Relaxed surfaces of MnMoRh6 (P-6m2)

Miller indices refer to the conventional cell with roughly a = 5.4 Å, c = 4.3 Å. A slab's termination, or an adsorbate's site, needn't be the most stable one. Unless it was free, the lattice is the bulk crystal's, which may come from another functional.

A (0001) slab (6 Mn, 6 Mo and 36 Rh atoms), relaxed in r2SCAN+rVV10 with the first 16 atoms held:
48
Lattice="5.4289 0 0 0 9.4092 0 0 0 25.3499" pbc="T T F"
Rh 1.357 0.781 11.598
Rh 4.072 0.781 11.598
Mn 0 3.132 11.598
Rh 2.714 3.134 11.598
Rh 1.358 5.486 11.598
Rh 4.071 5.486 11.598
Rh 0 7.839 11.598
Mn 2.714 7.836 11.598
Rh 0 1.572 13.752
Mo 2.714 1.573 13.752
Rh 1.357 3.922 13.752
Rh 4.072 3.922 13.752
Mo 0 6.278 13.752
Rh 2.714 6.276 13.752
Rh 1.357 8.627 13.752
Rh 4.072 8.627 13.752
Rh 1.37 0.793 7.346
Rh 4.059 0.793 7.346
Mn 0 3.137 7.253
Rh 2.714 3.122 7.338
Rh 1.344 5.498 7.346
Rh 4.085 5.498 7.346
Rh 0 7.826 7.338
Mn 2.714 7.842 7.253
Mo 2.714 1.571 9.425
Rh 1.362 3.928 9.449
Rh 4.067 3.928 9.449
Mo 0 6.276 9.425
Rh 1.352 8.632 9.449
Rh 4.077 8.632 9.449
Rh 0 1.569 9.453
Rh 2.714 6.274 9.453
Rh 1.338 0.772 15.906
Rh 4.091 0.772 15.906
Mn 0 3.133 15.942
Rh 2.714 3.156 15.909
Rh 1.377 5.476 15.906
Rh 4.052 5.476 15.906
Mn 2.714 7.837 15.942
Rh 0 7.861 15.909
Mo 2.714 1.567 17.893
Mo 0 6.272 17.893
Rh 0 1.589 18.064
Rh 1.345 3.912 18.068
Rh 4.084 3.912 18.068
Rh 2.714 6.293 18.064
Rh 1.37 8.616 18.068
Rh 4.059 8.616 18.068

A (10-10) slab (4 Mn, 4 Mo and 24 Rh atoms, net moment 0.2 μB), relaxed in r2SCAN+rVV10 with the first 16 atoms held:
32
Lattice="4.308 0 0 0 5.4289 0 0 0 31.8346" pbc="T T F"
Rh 0 1.357 11.995
Rh 0 4.072 11.995
Rh 2.154 0 12.785
Mo 2.154 2.714 12.787
Mn 0 0 14.345
Rh 0 2.714 14.348
Rh 2.154 1.357 15.135
Rh 2.154 4.072 15.135
Rh 0 1.358 16.699
Rh 0 4.071 16.699
Mo 2.154 0 17.491
Rh 2.154 2.714 17.489
Mn 0 2.714 19.05
Rh 0 0 19.052
Rh 2.154 1.357 19.84
Rh 2.154 4.072 19.84
Rh 0 1.36 7.394
Rh 0 4.069 7.394
Mo 2.154 0 8.119
Rh 2.154 2.714 8.072
Rh 0 0 9.674
Mn 0 2.714 9.651
Rh 2.154 1.361 10.428
Rh 2.154 4.068 10.428
Rh 0 1.36 21.407
Rh 0 4.069 21.407
Rh 2.154 0 22.171
Mo 2.154 2.714 22.22
Mn 0 0 23.757
Rh 0 2.714 23.793
Rh 2.154 1.369 24.418
Rh 2.154 4.06 24.418

A (20-21) slab (10 Mn, 10 Mo and 60 Rh atoms), relaxed in r2SCAN+rVV10 with the first 16 atoms held:
80
Lattice="10.1837 0 0 -2.8942 10.4704 0 0 0 23.1835" pbc="T T F"
Mn 2.894 0.799 11.418
Rh 7.986 0.802 11.419
Rh 2.17 3.419 11.418
Rh 7.263 3.419 11.419
Mn 1.447 6.035 11.418
Rh 6.539 6.037 11.419
Rh 0.723 8.654 11.418
Rh 5.816 8.654 11.419
Rh 0.348 1.51 11.764
Rh 5.44 1.51 11.764
Rh -0.375 4.129 11.765
Mo 4.717 4.13 11.766
Rh -1.099 6.745 11.764
Rh 3.993 6.745 11.764
Rh -1.822 9.364 11.765
Mo 3.269 9.366 11.766
Mn 0.058 2.839 7.247
Mn -1.389 8.074 7.247
Rh 0.761 0.211 7.331
Rh -0.686 5.447 7.331
Rh 5.762 0.214 7.379
Rh 5.057 2.782 7.374
Rh 4.315 5.449 7.379
Rh 3.61 8.018 7.374
Rh 2.564 3.528 7.649
Rh 1.117 8.763 7.649
Mo 3.241 0.904 7.742
Rh 8.392 0.911 7.663
Rh 7.664 3.539 7.658
Mo 1.794 6.139 7.742
Rh 6.945 6.146 7.663
Rh 6.217 8.774 7.658
Mn 6.555 1.815 9.346
Mn 5.108 7.051 9.346
Rh 1.451 1.811 9.367
Rh 0.728 4.43 9.366
Rh 5.809 4.425 9.35
Rh 0.004 7.047 9.367
Rh -0.719 9.665 9.366
Rh 4.361 9.661 9.35
Mo 8.349 5.134 9.631
Mo 6.902 10.37 9.631
Rh 3.995 2.528 9.709
Rh 9.095 2.523 9.689
Rh 3.278 5.13 9.709
Rh 2.548 7.763 9.709
Rh 7.648 7.759 9.689
Rh 1.831 10.365 9.709
Rh 3.61 2.405 13.479
Rh 8.706 2.41 13.461
Rh 2.884 5.028 13.477
Mn 7.963 5.021 13.495
Rh 2.163 7.64 13.479
Rh 7.259 7.645 13.461
Rh 1.437 10.263 13.477
Mn 6.516 10.257 13.495
Rh 1.782 0.496 13.814
Rh 6.862 0.489 13.848
Rh 6.139 3.123 13.846
Rh 0.335 5.731 13.814
Rh 5.415 5.724 13.848
Rh 4.692 8.358 13.846
Mo 1.09 3.124 13.866
Mo -0.357 8.36 13.866
Rh -0.074 1.382 15.53
Rh 5.045 1.397 15.533
Rh -0.808 4.014 15.532
Rh -1.521 6.618 15.53
Rh 3.598 6.632 15.533
Rh -2.255 9.249 15.532
Mn 4.306 4.01 15.635
Mn 2.859 9.245 15.635
Mo 7.66 2.119 15.712
Mo 6.213 7.355 15.712
Rh 2.464 2.115 15.817
Rh 1.744 4.698 15.82
Rh 6.848 4.718 15.838
Rh 1.017 7.35 15.817
Rh 0.297 9.933 15.82
Rh 5.401 9.953 15.838

A (10-11) slab (8 Mn, 8 Mo and 48 Rh atoms), relaxed in r2SCAN+rVV10 with the first 24 atoms held:
64
Lattice="6.9305 0 0 2.6778 9.996 0 0 0 26.2253" pbc="T T F"
Rh 6.379 1.242 10.995
Rh 5.316 3.74 10.995
Rh 4.253 6.24 10.995
Rh 3.19 8.738 10.995
Rh 3.977 1.698 12.055
Mo 2.914 4.201 12.056
Rh 1.851 6.696 12.055
Mo 7.718 9.199 12.056
Mn 1.575 0.669 12.582
Rh 7.442 3.17 12.582
Mn 6.379 5.667 12.582
Rh 5.316 8.168 12.582
Rh 6.103 1.129 13.643
Rh 5.04 3.629 13.644
Rh 3.977 6.127 13.643
Rh 2.914 8.627 13.644
Rh 3.701 0.102 14.171
Rh 2.638 2.601 14.171
Rh 1.575 5.1 14.171
Rh 7.443 7.599 14.171
Rh 1.299 0.559 15.231
Mo 7.167 3.061 15.232
Rh 6.103 5.557 15.231
Mo 5.04 8.059 15.232
Rh 5.682 0.939 7.403
Rh 4.615 3.451 7.405
Rh 3.556 5.937 7.403
Rh 2.489 8.449 7.405
Rh 2.119 2.347 7.906
Rh 7.959 4.899 7.914
Rh 6.923 7.345 7.906
Rh 5.833 9.897 7.914
Mo 0.748 0.326 8.858
Rh 6.673 2.844 8.85
Mo 5.552 5.324 8.858
Rh 4.547 7.842 8.85
Mn 4.255 1.813 9.388
Rh 3.168 4.301 9.402
Mn 2.128 6.811 9.388
Rh 7.972 9.299 9.402
Rh 1.861 2.279 10.479
Rh 7.735 4.767 10.482
Rh 6.665 7.277 10.479
Rh 5.608 9.765 10.482
Rh 4.787 2.042 15.757
Mn 3.711 4.536 15.796
Rh 2.661 7.04 15.757
Mn 8.515 9.534 15.796
Rh 2.329 2.491 16.795
Rh 8.202 4.961 16.796
Rh 7.133 7.489 16.795
Rh 6.076 9.959 16.796
Rh 6.894 1.457 17.454
Rh 5.814 3.971 17.457
Rh 4.768 6.455 17.454
Rh 3.688 8.969 17.457
Mo 4.521 1.931 18.238
Mo 2.395 6.929 18.238
Rh 3.353 4.393 18.375
Rh 8.157 9.391 18.375
Rh 2.315 0.986 18.918
Mn 0.976 3.37 18.935
Rh 7.119 5.984 18.918
Mn 5.78 8.368 18.935

A (0001) slab (12 Mn, 12 Mo and 72 Rh atoms, net moment 1.6 μB), relaxed in r2SCAN+rVV10:
96
Lattice="5.4289 0 0 0 18.8184 0 0 0 27.5039" pbc="T T F"
Mn 0 3.138 7.274
Mn 2.714 7.78 7.321
Rh 1.347 0.857 7.434
Rh 4.082 0.857 7.434
Rh 2.714 3.111 7.366
Rh 1.353 5.443 7.367
Rh 4.076 5.443 7.367
Rh 0 7.706 7.4
Mo 0 6.269 9.443
Rh 1.363 8.735 9.367
Rh 4.066 8.735 9.367
Rh 0 11.043 9.44
Rh 1.347 13.333 9.431
Rh 4.082 13.333 9.431
Rh 1.358 17.938 9.389
Rh 4.071 17.938 9.389
Rh 0 1.537 9.481
Mo 2.714 1.56 9.482
Rh 1.361 3.918 9.487
Rh 4.068 3.918 9.487
Rh 2.714 6.272 9.463
Rh 2.714 15.684 9.453
Mo 2.714 10.985 9.595
Mo 0 15.673 9.602
Mn 2.714 7.865 11.539
Rh 1.355 0.759 11.604
Rh 4.074 0.759 11.604
Mn 0 3.129 11.605
Rh 2.714 3.127 11.623
Rh 1.36 5.493 11.612
Rh 4.069 5.493 11.612
Rh 0 7.863 11.562
Rh 1.338 10.206 11.601
Rh 4.091 10.206 11.601
Mn 0 12.558 11.558
Rh 2.714 12.576 11.593
Rh 1.375 14.893 11.603
Rh 4.054 14.893 11.603
Mn 2.714 17.246 11.572
Rh 0 17.261 11.589
Rh 0 1.571 13.745
Mo 2.714 1.576 13.742
Mo 0 6.292 13.728
Rh 2.714 6.292 13.746
Rh 1.357 8.628 13.738
Rh 4.072 8.628 13.738
Rh 1.351 13.334 13.742
Rh 4.078 13.334 13.742
Rh 1.351 3.925 13.762
Rh 4.078 3.925 13.762
Rh 0 10.98 13.759
Mo 2.714 10.985 13.762
Mo 0 15.701 13.776
Rh 2.714 15.701 13.758
Rh 1.357 18.037 13.766
Rh 4.072 18.037 13.766
Rh 1.338 0.796 15.903
Rh 4.091 0.796 15.903
Mn 0 3.149 15.945
Rh 2.714 3.167 15.911
Rh 1.375 5.484 15.901
Rh 4.054 5.484 15.901
Mn 2.714 7.837 15.932
Rh 0 7.851 15.915
Rh 1.355 10.168 15.9
Rh 4.074 10.168 15.9
Mn 0 12.539 15.899
Rh 2.714 12.537 15.88
Rh 1.36 14.902 15.892
Rh 4.069 14.902 15.892
Rh 0 17.273 15.942
Mn 2.714 17.274 15.964
Mo 2.714 1.576 17.909
Mo 0 6.263 17.902
Rh 0 10.946 18.023
Mo 2.714 10.97 18.022
Rh 1.361 13.327 18.017
Rh 4.068 13.327 18.017
Rh 2.714 15.681 18.041
Rh 0 1.634 18.064
Rh 1.347 3.924 18.073
Rh 4.082 3.924 18.073
Rh 2.714 6.275 18.051
Rh 1.358 8.529 18.115
Rh 4.071 8.529 18.115
Mo 0 15.678 18.061
Rh 1.363 18.144 18.137
Rh 4.066 18.144 18.137
Rh 1.347 10.266 20.07
Rh 4.082 10.266 20.07
Rh 2.714 12.52 20.138
Rh 1.353 14.852 20.137
Rh 4.076 14.852 20.137
Rh 0 17.115 20.104
Mn 0 12.548 20.229
Mn 2.714 17.189 20.183
